Relaxed point defects in Cd2Zn2Te3Se (C2)

Each is one defect in a periodic cell, named by the atoms that it adds and removes. Nearby atoms may have rearranged, and its site needn't be the most stable one. Unless it was free, the lattice is the bulk crystal's, which may come from another functional.

One interstitial He atom (Cd16HeSe8Te24Zn16), relaxed in r2SCAN with the lattice free:
65
Lattice="0.0057 12.5121 0.0006 10.9884 -6.2507 5.6037 16.5713 -12.5047 -5.5783" pbc="T T T"
Cd 14.55 -6.251 -4.816
Cd 14.546 -0.004 -4.817
Te 12.395 -7.903 -4.078
Te 12.39 -1.651 -4.058
Te 19.266 -11.034 -4.045
Te 19.28 -4.777 -4.05
Zn 10.295 -0.152 -3.452
Zn 17.176 -9.527 -3.445
Zn 17.185 -3.275 -3.449
Se 15.201 -10.876 -2.795
Se 15.204 -4.612 -2.793
Se 8.324 4.761 -2.796
Zn 20.107 -12.662 -2.137
Zn 20.116 -6.397 -2.132
Zn 13.223 -3.27 -2.138
Zn 13.231 2.975 -2.147
Te 18.02 -7.901 -1.537
Te 11.135 -4.772 -1.538
Te 18.021 -1.652 -1.532
Te 11.116 1.471 -1.538
He 11.025 4.619 -1.334
Cd 22.751 -15.649 -0.771
Cd 22.759 -9.378 -0.771
Cd 15.866 -6.253 -0.774
Cd 8.975 -3.133 -0.78
Cd 15.867 -0.003 -0.77
Cd 8.896 3.067 -0.761
Te 20.688 -11.174 -0.009
Te 13.819 -8.059 0.006
Te 20.698 -4.934 0.01
Te 13.811 -1.806 0.004
Te 6.865 1.285 0.011
Te 0.033 4.448 -0.008
Te 6.927 7.572 -0.005
Cd 18.63 -9.376 0.783
Cd 11.767 -6.229 0.815
Cd 4.863 -3.141 0.768
Cd 18.647 -3.123 0.789
Cd 11.751 -0.004 0.773
Cd 4.839 3.133 0.779
Te 16.49 -4.775 1.543
Te 9.595 -1.653 1.537
Te 16.491 1.475 1.544
Te 9.6 4.598 1.528
Zn 21.279 -12.631 2.116
Zn 14.401 -3.267 2.146
Zn 14.394 2.976 2.138
Zn 7.514 6.1 2.134
Zn 7.497 -0.164 2.151
Se 19.299 -7.743 2.804
Se 12.42 -4.599 2.822
Se 5.514 -1.501 2.793
Se 12.411 1.639 2.793
Se 5.525 4.769 2.791
Zn 17.31 -6.416 3.448
Zn 10.431 2.984 3.446
Zn 10.426 -3.267 3.46
Zn 17.336 -0.148 3.456
Te 8.339 -4.784 4.048
Te 8.339 1.476 4.048
Te 15.219 -7.916 4.056
Te 15.235 -1.644 4.059
Cd 13.071 -6.266 4.826
Cd 13.075 0.003 4.813
Te 11.017 4.444 5.592
